Relaxed structures: Zn0.5Mg0.5S0.625Se0.375/Zn0.875Mg0.125Se0.625Te0.375 on GaAs(001)

Each layer is strained to the substrate's lattice, and an alloy is one quasirandom cell.

Bulk Zn0.875Mg0.125Se0.625Te0.375, strained in its (001) plane (2 Mg, 10 Se, 6 Te and 14 Zn atoms), relaxed in r2SCAN+rVV10:
32
Lattice="7.9917 0 0 0 7.9917 0 0 0 12.1624" pbc="T T T"
Zn 3.97 3.881 0.594
Zn 0.037 4.021 0.715
Zn 3.968 0.085 0.778
Zn 0.039 0.008 0.891
Se 5.964 0.042 2.2
Te 5.963 3.958 2.211
Se 2.039 0.031 2.342
Te 2.042 3.973 2.333
Mg 5.824 6.106 3.817
Zn 2.005 1.918 3.934
Mg 6.001 1.886 3.942
Zn 2.084 6.082 3.85
Se 0.065 1.973 5.438
Se 3.946 1.98 5.429
Te 0.021 6.013 5.422
Se 3.926 6.013 5.467
Zn 3.974 0.018 6.872
Zn 0.024 3.902 6.937
Zn 3.973 3.978 6.858
Zn 0.027 0.089 6.975
Se 2.034 0.037 8.341
Se 5.965 0.039 8.308
Se 2.028 3.958 8.346
Se 5.969 3.956 8.314
Zn 2.011 6.004 9.686
Zn 5.994 6.004 9.68
Zn 2.089 1.984 9.808
Zn 5.908 1.983 9.805
Se 3.99 1.94 11.321
Te 0.013 1.969 11.342
Te 0.013 6.05 11.317
Te 3.995 6.023 11.325

A superlattice of the two layers (14 Mg, 15 S, 24 Se, 9 Te and 34 Zn atoms), relaxed in r2SCAN:
96
Lattice="7.9917 0 0 0 7.9917 0 0 0 34.9346" pbc="T T T"
Zn 3.959 0.028 0.738
Mg 3.882 3.98 0.661
Zn 0.029 0.076 0.834
Zn 0.092 3.916 0.766
S 5.959 0.065 2.026
S 2.025 0.013 2.104
Se 6.011 3.935 2.066
S 1.963 3.983 2.171
Zn 5.925 1.922 3.446
Zn 2.031 1.966 3.427
Zn 2.027 6.025 3.408
Mg 5.952 6.072 3.452
Se 7.987 1.927 4.81
S 3.97 1.974 4.752
S 3.918 6.013 4.795
Se 0.071 6.055 4.879
Mg 3.906 3.978 6.145
Mg 3.964 0.015 6.21
Zn 0.026 0.024 6.343
Mg 0.073 3.967 6.323
S 6.013 7.99 7.593
S 1.976 0.062 7.661
S 2.047 3.938 7.738
Se 5.933 4.003 7.67
Zn 2.041 1.966 9.046
Mg 5.946 1.915 9.095
Mg 2.043 6.027 9.05
Mg 5.952 6.083 9.114
S 3.921 1.916 10.45
Se 0.078 1.992 10.521
S 3.976 6.079 10.522
Se 0.025 6.003 10.593
Mg 3.916 3.976 11.781
Zn 3.964 0.028 11.854
Zn 0.033 0.026 11.981
Zn 0.085 3.973 11.974
S 2.044 0.003 13.224
S 5.956 0.066 13.157
Se 5.997 3.941 13.252
S 2.005 3.996 13.305
Zn 2.052 1.966 14.534
Zn 2.073 6.027 14.539
Zn 5.938 1.908 14.6
Mg 5.93 6.095 14.605
Se 0.032 1.936 15.928
S 3.966 1.944 15.903
S 3.916 6.043 15.978
Se 0.091 6.068 15.965
Zn 3.959 3.966 17.126
Zn 0.066 3.999 17.24
Zn 3.936 0.029 17.313
Zn 0.073 0.014 17.468
Se 5.958 0.037 18.726
Te 5.973 3.969 18.724
Se 2.051 0.028 18.926
Te 2.048 3.967 18.894
Mg 5.834 6.107 20.343
Zn 2.08 6.074 20.411
Zn 2.025 1.919 20.506
Mg 6.009 1.892 20.461
Se 0.06 1.976 21.981
Se 3.972 1.97 21.983
Te 0.012 6.005 21.975
Se 3.94 6.008 22.006
Zn 3.978 0.004 23.431
Zn 3.976 3.976 23.4
Zn 0.023 0.087 23.515
Zn 0.021 3.899 23.499
Se 2.031 0.029 24.892
Se 5.967 0.03 24.867
Se 2.032 3.954 24.896
Se 5.962 3.953 24.869
Zn 2.009 5.996 26.247
Zn 5.984 5.995 26.241
Zn 2.087 1.979 26.359
Zn 5.906 1.979 26.355
Se 3.989 1.938 27.88
Te 0.009 1.977 27.896
Te 0.006 6.042 27.876
Te 3.99 6.008 27.898
Zn 3.969 3.863 29.339
Zn 0.032 4.021 29.449
Zn 3.972 0.084 29.5
Zn 0.024 0.01 29.597
Se 5.969 0.053 30.934
Se 2.021 0.045 31.04
Te 5.964 3.948 30.967
Te 2.034 3.982 31.079
Mg 5.832 6.119 32.544
Zn 2.071 6.125 32.566
Zn 1.982 1.903 32.658
Mg 6.03 1.875 32.708
Se 3.933 1.915 34.13
Se 0.087 1.965 34.221
Te 0.025 6.024 34.171
Se 3.917 6.085 34.171
